Relaxed structures: P63/mmc Zr3Al3C5(0001) on Fm-3m Al(111)

9 cells of Zr3Al3C5(0001) on 13 of Al(111), with [1-210] along [3-41]; the film is strained by +1.1% and +1.1% in the plane and −0.5% along its normal. The learned potential PET-MAD placed the film on the substrate, for up to three pairs of terminations. DFT then relaxed up to 6 Å on each side of the interface, with the rest of the substrate held and the rest of the film rigid, and the same atoms of each slab alone.

The interface (105 Al, 45 C and 27 Zr atoms), relaxed in r2SCAN+rVV10:
177
Lattice="-2.8127 9.7434 0 -7.0317 -7.3076 0 0 0 40.32" pbc="T T F"
Al -7.033 -4.069 7.178
Al -4.221 -4.069 7.178
Al -8.44 -1.633 7.178
Al -5.627 -1.633 7.178
Al -2.814 -1.633 7.178
Al -7.033 0.803 7.178
Al -4.221 0.803 7.178
Al -1.408 0.803 7.178
Al -8.44 3.239 7.178
Al -5.627 3.239 7.178
Al -2.814 3.239 7.178
Al -4.221 5.675 7.178
Al -2.814 8.111 7.178
Al -7.03 -5.688 9.497
Al -5.624 -3.252 9.497
Al -7.03 -0.816 9.497
Al -4.217 -0.816 9.497
Al -1.405 -0.816 9.497
Al -8.436 1.62 9.497
Al -5.624 1.62 9.497
Al -2.811 1.62 9.497
Al -7.03 4.056 9.497
Al -4.217 4.056 9.497
Al -1.405 4.056 9.497
Al -5.624 6.492 9.497
Al -2.811 6.492 9.497
Al -5.625 -4.872 11.793
Al -7.032 -2.436 11.793
Al -4.219 -2.436 11.793
Al -8.438 0 11.793
Al -5.625 0 11.793
Al -2.813 0 11.793
Al 0 0 11.793
Al -7.032 2.436 11.793
Al -4.219 2.436 11.793
Al -1.406 2.436 11.793
Al -5.625 4.872 11.793
Al -2.813 4.872 11.793
Al -4.219 7.308 11.793
Al -7.032 -4.06 14.09
Al -4.219 -4.06 14.09
Al -8.438 -1.624 14.09
Al -5.625 -1.624 14.09
Al -2.813 -1.624 14.09
Al -7.032 0.812 14.09
Al -4.219 0.812 14.09
Al -1.406 0.812 14.09
Al -8.438 3.248 14.09
Al -5.625 3.248 14.09
Al -2.813 3.248 14.09
Al -4.219 5.684 14.09
Al -2.813 8.12 14.09
Al -5.641 6.5 16.347
Al -7.057 -5.659 16.401
Al -5.653 -3.252 16.37
Al -7.062 -0.825 16.389
Al -4.242 -0.805 16.365
Al -1.424 -0.782 16.363
Al -8.456 1.645 16.379
Al -5.632 1.623 16.387
Al -2.812 1.644 16.415
Al -1.418 4.043 16.419
Al -7.043 4.061 16.36
Al -4.213 4.052 16.379
Al -2.825 6.498 16.371
Al -4.253 -2.401 18.618
Al -2.829 0.019 18.647
Al -5.661 4.869 18.639
Al -4.229 7.317 18.62
Al -5.645 -4.858 18.699
Al -7.059 -2.409 18.729
Al -8.453 0.008 18.684
Al -5.667 0.022 18.659
Al -9.84 2.439 18.698
Al -7.059 2.427 18.69
Al -4.265 2.427 18.707
Al -2.838 4.873 18.7
Al -1.432 2.438 18.935
Al -6.689 -4.361 21.201
Al -4.368 -1.941 21.215
Al -7.671 -1.121 21.19
Al -2.01 0.462 21.198
Al -5.313 1.29 21.182
Al -8.572 2.112 21.183
Al -2.992 3.733 21.195
Al -6.254 4.548 21.207
Al -3.909 6.976 21.214
C -1.552 2.383 21.882
C -6.253 -2.478 21.965
C -3.898 -0.054 21.978
C -7.183 0.758 21.978
C -4.843 3.183 21.968
C -8.117 4.009 21.975
C -2.503 5.625 21.97
C -5.779 6.44 22.006
C -3.422 8.877 21.978
Zr -7.172 -6.283 23.468
Zr -4.834 -3.846 23.481
Zr -8.128 -3.024 23.467
Zr -2.501 -1.413 23.48
Zr -5.787 -0.601 23.472
Zr -9.064 0.223 23.474
Zr -3.444 1.825 23.467
Zr -6.711 2.647 23.474
Zr -4.374 5.088 23.479
C -6.72 -4.386 24.739
C -7.655 -1.139 24.744
C -2.027 0.49 24.74
C -5.307 1.299 24.745
C -8.592 2.112 24.745
C -2.963 3.731 24.74
C -4.375 -1.948 24.75
C -6.248 4.544 24.75
C -3.902 6.982 24.751
Zr -6.248 -2.49 26.119
Zr -3.904 -0.054 26.119
Zr -7.185 0.758 26.119
Zr -1.559 2.382 26.112
Zr -4.839 3.193 26.119
Zr -8.121 4.006 26.12
Zr -2.496 5.63 26.119
Zr -5.778 6.442 26.123
Zr -3.434 8.879 26.12
C -7.186 -6.281 27.508
C -4.842 -3.845 27.508
C -8.124 -3.033 27.508
C -2.498 -1.409 27.508
C -5.78 -0.597 27.508
C -9.061 0.215 27.508
C -3.436 1.839 27.508
C -6.717 2.651 27.508
C -4.373 5.087 27.508
Zr -6.717 -4.386 28.751
Zr -4.374 -1.95 28.751
Zr -7.655 -1.138 28.751
Zr -2.03 0.486 28.751
Zr -5.311 1.298 28.751
Zr -8.593 2.11 28.751
Zr -2.967 3.733 28.751
Zr -6.249 4.545 28.751
Zr -3.905 6.981 28.751
C -6.248 -2.49 30.171
C -3.904 -0.054 30.171
C -7.186 0.757 30.171
C -1.561 2.381 30.171
C -4.842 3.193 30.171
C -8.124 4.005 30.171
C -2.498 5.629 30.171
C -5.78 6.441 30.171
C -3.436 8.877 30.171
Al -7.186 -6.279 31.044
Al -4.842 -3.843 31.044
Al -8.123 -3.031 31.044
Al -2.498 -1.407 31.044
Al -5.779 -0.595 31.044
Al -9.061 0.216 31.044
Al -3.435 1.84 31.044
Al -6.717 2.652 31.044
Al -4.373 5.088 31.044
C -7.187 -6.286 33.009
C -4.843 -3.85 33.009
C -8.124 -3.038 33.009
C -2.499 -1.414 33.009
C -5.78 -0.602 33.009
C -9.062 0.21 33.009
C -3.437 1.834 33.009
C -6.718 2.645 33.009
C -4.374 5.081 33.009
Al -6.249 -2.497 33.196
Al -3.905 -0.061 33.196
Al -7.187 0.751 33.196
Al -1.561 2.375 33.196
Al -4.843 3.187 33.196
Al -8.124 3.999 33.196
Al -2.499 5.623 33.196
Al -5.78 6.435 33.196
Al -3.436 8.871 33.196

The strained slab of P63/mmc Zr3Al3C5(0001) alone (27 Al, 45 C and 27 Zr atoms), relaxed in r2SCAN+rVV10:
99
Lattice="-2.8127 9.7434 0 -7.0317 -7.3076 0 0 0 25.6" pbc="T T F"
Al -6.722 -4.382 6.85
Al -4.379 -1.946 6.85
Al -7.66 -1.134 6.85
Al -2.035 0.49 6.85
Al -5.316 1.302 6.85
Al -8.598 2.114 6.85
Al -2.973 3.738 6.85
Al -6.254 4.55 6.85
Al -3.91 6.985 6.85
C -6.254 -2.487 7.334
C -3.91 -0.051 7.334
C -7.191 0.761 7.334
C -1.566 2.385 7.334
C -4.848 3.197 7.334
C -8.129 4.008 7.334
C -2.503 5.632 7.334
C -5.785 6.445 7.334
C -3.442 8.88 7.334
Zr -7.193 -6.282 9.073
Zr -4.849 -3.846 9.073
Zr -8.13 -3.034 9.073
Zr -2.505 -1.41 9.073
Zr -5.787 -0.598 9.073
Zr -9.068 0.214 9.073
Zr -3.443 1.838 9.073
Zr -6.724 2.65 9.073
Zr -4.38 5.086 9.073
C -6.723 -4.384 10.267
C -4.38 -1.948 10.266
C -7.661 -1.136 10.266
C -2.036 0.488 10.266
C -5.317 1.3 10.266
C -8.599 2.112 10.266
C -2.973 3.736 10.266
C -6.255 4.548 10.266
C -3.911 6.983 10.266
Zr -6.255 -2.489 11.661
Zr -3.911 -0.053 11.661
Zr -7.192 0.759 11.661
Zr -1.567 2.383 11.661
Zr -4.848 3.195 11.661
Zr -8.13 4.007 11.661
Zr -2.504 5.631 11.661
Zr -5.786 6.443 11.661
Zr -3.442 8.879 11.661
C -7.193 -6.283 13.044
C -4.85 -3.847 13.044
C -8.131 -3.035 13.044
C -2.506 -1.411 13.044
C -5.787 -0.599 13.044
C -9.069 0.213 13.044
C -3.443 1.837 13.044
C -6.725 2.649 13.044
C -4.381 5.085 13.044
Zr -6.725 -4.388 14.287
Zr -4.381 -1.952 14.287
Zr -7.662 -1.14 14.287
Zr -2.037 0.484 14.287
Zr -5.318 1.296 14.287
Zr -8.6 2.108 14.287
Zr -2.975 3.732 14.287
Zr -6.256 4.544 14.287
Zr -3.912 6.979 14.287
C -6.256 -2.492 15.707
C -3.912 -0.056 15.707
C -7.193 0.756 15.707
C -1.568 2.38 15.707
C -4.849 3.192 15.707
C -8.131 4.004 15.707
C -2.505 5.627 15.707
C -5.787 6.439 15.707
C -3.443 8.875 15.707
Al -7.193 -6.281 16.58
Al -4.849 -3.845 16.58
Al -8.13 -3.033 16.58
Al -2.505 -1.409 16.58
Al -5.786 -0.597 16.58
Al -9.068 0.215 16.58
Al -3.443 1.839 16.58
Al -6.724 2.651 16.58
Al -4.38 5.086 16.58
C -7.194 -6.288 18.545
C -4.85 -3.852 18.545
C -8.132 -3.04 18.545
C -2.506 -1.416 18.545
C -5.788 -0.604 18.545
C -9.069 0.208 18.545
C -3.444 1.832 18.545
C -6.725 2.644 18.545
C -4.381 5.08 18.545
Al -6.256 -2.499 18.732
Al -3.912 -0.063 18.732
Al -7.194 0.749 18.732
Al -1.569 2.373 18.732
Al -4.85 3.185 18.732
Al -8.132 3.997 18.732
Al -2.506 5.621 18.732
Al -5.788 6.433 18.732
Al -3.444 8.869 18.732

The interface (105 Al, 45 C and 27 Zr atoms), relaxed in r2SCAN+rVV10:
177
Lattice="-2.8127 9.7434 0 -7.0317 -7.3076 0 0 0 40.32" pbc="T T F"
Al -7.033 -4.069 7.196
Al -4.221 -4.069 7.196
Al -8.44 -1.633 7.196
Al -5.627 -1.633 7.196
Al -2.814 -1.633 7.196
Al -7.033 0.803 7.196
Al -4.221 0.803 7.196
Al -1.408 0.803 7.196
Al -8.44 3.239 7.196
Al -5.627 3.239 7.196
Al -2.814 3.239 7.196
Al -4.221 5.675 7.196
Al -2.814 8.111 7.196
Al -7.03 -5.688 9.515
Al -5.624 -3.252 9.515
Al -7.03 -0.816 9.515
Al -4.217 -0.816 9.515
Al -1.405 -0.816 9.515
Al -8.436 1.62 9.515
Al -5.624 1.62 9.515
Al -2.811 1.62 9.515
Al -7.03 4.056 9.515
Al -4.217 4.056 9.515
Al -1.405 4.056 9.515
Al -5.624 6.492 9.515
Al -2.811 6.492 9.515
Al -5.625 -4.872 11.811
Al -7.032 -2.436 11.811
Al -4.219 -2.436 11.811
Al -8.438 0 11.811
Al -5.625 0 11.811
Al -2.813 0 11.811
Al 0 0 11.811
Al -7.032 2.436 11.811
Al -4.219 2.436 11.811
Al -1.406 2.436 11.811
Al -5.625 4.872 11.811
Al -2.813 4.872 11.811
Al -4.219 7.308 11.811
Al -7.032 -4.06 14.108
Al -4.219 -4.06 14.108
Al -8.438 -1.624 14.108
Al -5.625 -1.624 14.108
Al -2.813 -1.624 14.108
Al -7.032 0.812 14.108
Al -4.219 0.812 14.108
Al -1.406 0.812 14.108
Al -8.438 3.248 14.108
Al -5.625 3.248 14.108
Al -2.813 3.248 14.108
Al -4.219 5.684 14.108
Al -2.813 8.12 14.108
Al -1.436 -0.864 16.35
Al -5.66 1.54 16.326
Al -7.084 4.085 16.336
Al -4.171 4.084 16.338
Al -7.007 -5.611 16.449
Al -8.403 1.445 16.376
Al -2.752 1.737 16.376
Al -5.683 6.529 16.441
Al -5.649 -3.196 16.471
Al -4.314 -0.811 16.512
Al -1.354 4.148 16.514
Al -2.836 6.45 16.704
Al -6.992 -0.835 17.472
Al -2.811 9.67 18.45
Al -2.692 0.174 18.478
Al -7.037 2.42 18.505
Al -4.357 2.361 18.513
Al -5.54 4.774 18.493
Al -5.965 -5.31 19.503
Al -4.97 -0.537 19.499
Al -1.9 2.581 19.467
Al -3.04 5.306 19.514
Al -4.143 -3.14 19.6
Al -7.017 -2.707 19.581
Al -8.344 0.31 19.554
Al -4.295 7.893 19.628
Al -0.929 0.752 21.292
Al -4.242 1.711 21.268
Al -7.475 2.473 21.289
Al -5.237 4.866 21.304
C -6.098 -5.909 21.504
C -4.75 -0.202 21.517
C -8.038 0.573 21.545
C -2.31 2.163 21.492
C -3.794 -3.467 21.592
C -7.064 -2.649 21.613
C -1.444 -1.126 21.566
C -5.645 3.003 21.576
C -3.332 5.395 21.558
Al -3.343 -1.562 21.744
Al -6.619 -0.755 21.793
Al -1.898 4.071 21.803
Al -5.662 -4.012 21.865
Al -2.849 7.282 21.872
Al -6.137 -6.008 23.525
Al -2.377 2.097 23.516
Al -5.654 3.002 23.526
Al -3.718 -3.519 23.579
Al -7.075 -2.657 23.618
Al -1.444 -1.009 23.58
Al -4.709 -0.145 23.555
Al -7.992 0.662 23.573
Al -3.409 5.373 23.573
C -5.657 -4.049 24.159
C -3.33 -1.571 24.193
C -6.597 -0.743 24.175
C -1.928 4.054 24.164
C -2.854 7.316 24.155
C -0.961 0.828 24.304
C -4.237 1.664 24.319
C -7.535 2.477 24.326
C -5.204 4.884 24.349
Zr -7.542 -4.594 25.809
Zr -5.179 -2.124 25.814
Zr -8.484 -1.312 25.817
Zr -2.846 0.309 25.835
Zr -6.127 1.131 25.821
Zr -9.412 1.942 25.837
Zr -3.797 3.527 25.81
Zr -7.059 4.344 25.805
Zr -4.724 6.787 25.833
C -6.13 -5.926 27.048
C -3.786 -3.49 27.048
C -7.068 -2.678 27.048
C -1.443 -1.054 27.048
C -4.724 -0.242 27.048
C -8.006 0.57 27.048
C -2.38 2.194 27.048
C -5.662 3.006 27.048
C -3.318 5.441 27.048
Zr -5.662 -4.031 28.427
Zr -3.318 -1.596 28.427
Zr -6.599 -0.784 28.427
Zr -0.974 0.84 28.427
Zr -4.255 1.652 28.427
Zr -7.537 2.464 28.427
Zr -1.911 4.088 28.427
Zr -5.193 4.9 28.427
Zr -2.849 7.336 28.427
C -7.538 -4.573 29.819
C -5.194 -2.138 29.819
C -8.476 -1.326 29.819
C -2.85 0.298 29.819
C -6.132 1.11 29.819
C -9.413 1.922 29.819
C -3.788 3.546 29.819
C -7.069 4.358 29.819
C -4.725 6.794 29.819
Zr -6.132 -5.926 31.013
Zr -3.789 -3.49 31.013
Zr -7.07 -2.678 31.013
Zr -1.445 -1.054 31.013
Zr -4.726 -0.242 31.013
Zr -8.008 0.57 31.013
Zr -2.382 2.194 31.013
Zr -5.664 3.006 31.013
Zr -3.32 5.442 31.013
C -5.662 -4.031 32.799
C -3.318 -1.595 32.799
C -6.599 -0.783 32.799
C -0.974 0.841 32.799
C -4.255 1.653 32.799
C -7.537 2.465 32.799
C -1.911 4.089 32.799
C -5.193 4.901 32.799
C -2.849 7.337 32.799
Al -7.537 -4.57 33.216
Al -5.193 -2.134 33.216
Al -8.475 -1.322 33.216
Al -2.849 0.301 33.216
Al -6.131 1.113 33.216
Al -9.412 1.925 33.216
Al -3.787 3.549 33.216
Al -7.069 4.361 33.216
Al -4.725 6.797 33.216

The strained slab of P63/mmc Zr3Al3C5(0001) alone (27 Al, 45 C and 27 Zr atoms), relaxed in r2SCAN+rVV10:
99
Lattice="-2.8127 9.7434 0 -7.0317 -7.3076 0 0 0 25.6" pbc="T T F"
Al -5.666 -4.037 6.846
Al -3.322 -1.602 6.846
Al -6.603 -0.789 6.846
Al -0.978 0.834 6.846
Al -4.26 1.646 6.846
Al -7.541 2.458 6.846
Al -1.916 4.082 6.846
Al -5.197 4.894 6.846
Al -2.853 7.33 6.846
C -6.133 -5.923 7.029
C -3.789 -3.488 7.029
C -7.07 -2.676 7.029
C -1.445 -1.052 7.029
C -4.726 -0.24 7.029
C -8.008 0.572 7.029
C -2.383 2.196 7.029
C -5.664 3.008 7.029
C -3.32 5.444 7.029
Al -6.13 -5.92 8.997
Al -3.786 -3.484 8.997
Al -7.067 -2.672 8.998
Al -1.442 -1.048 8.997
Al -4.723 -0.236 8.997
Al -8.005 0.576 8.997
Al -2.38 2.2 8.997
Al -5.661 3.011 8.997
Al -3.317 5.447 8.997
C -5.66 -4.024 9.873
C -3.316 -1.588 9.873
C -6.598 -0.776 9.873
C -0.972 0.848 9.873
C -4.254 1.66 9.873
C -7.535 2.472 9.873
C -1.91 4.096 9.873
C -5.192 4.908 9.873
C -2.848 7.344 9.873
Zr -7.536 -4.57 11.29
Zr -5.193 -2.134 11.29
Zr -8.474 -1.322 11.29
Zr -2.849 0.302 11.29
Zr -6.13 1.114 11.29
Zr -9.412 1.926 11.29
Zr -3.786 3.55 11.29
Zr -7.068 4.362 11.29
Zr -4.724 6.797 11.29
C -6.129 -5.921 12.591
C -3.785 -3.485 12.591
C -7.067 -2.673 12.591
C -1.441 -1.049 12.591
C -4.723 -0.237 12.591
C -8.005 0.575 12.591
C -2.379 2.199 12.591
C -5.661 3.011 12.591
C -3.317 5.447 12.591
Zr -5.66 -4.026 13.97
Zr -3.317 -1.59 13.97
Zr -6.598 -0.778 13.97
Zr -0.973 0.846 13.97
Zr -4.254 1.658 13.97
Zr -7.536 2.47 13.97
Zr -1.91 4.094 13.97
Zr -5.192 4.905 13.97
Zr -2.848 7.341 13.97
C -7.537 -4.568 15.362
C -5.193 -2.132 15.362
C -8.475 -1.32 15.362
C -2.849 0.304 15.362
C -6.131 1.115 15.362
C -9.412 1.927 15.362
C -3.787 3.551 15.362
C -7.068 4.363 15.362
C -4.724 6.799 15.362
Zr -6.131 -5.92 16.556
Zr -3.787 -3.484 16.556
Zr -7.069 -2.672 16.556
Zr -1.444 -1.048 16.556
Zr -4.725 -0.236 16.556
Zr -8.007 0.575 16.556
Zr -2.381 2.199 16.556
Zr -5.663 3.011 16.556
Zr -3.319 5.447 16.556
C -5.661 -4.026 18.342
C -3.317 -1.59 18.342
C -6.598 -0.778 18.342
C -0.973 0.846 18.342
C -4.254 1.658 18.342
C -7.536 2.47 18.342
C -1.91 4.094 18.342
C -5.192 4.906 18.342
C -2.848 7.342 18.342
Al -7.536 -4.565 18.759
Al -5.192 -2.129 18.759
Al -8.474 -1.317 18.759
Al -2.848 0.307 18.759
Al -6.13 1.119 18.759
Al -9.411 1.931 18.759
Al -3.786 3.555 18.759
Al -7.067 4.366 18.759
Al -4.723 6.802 18.759
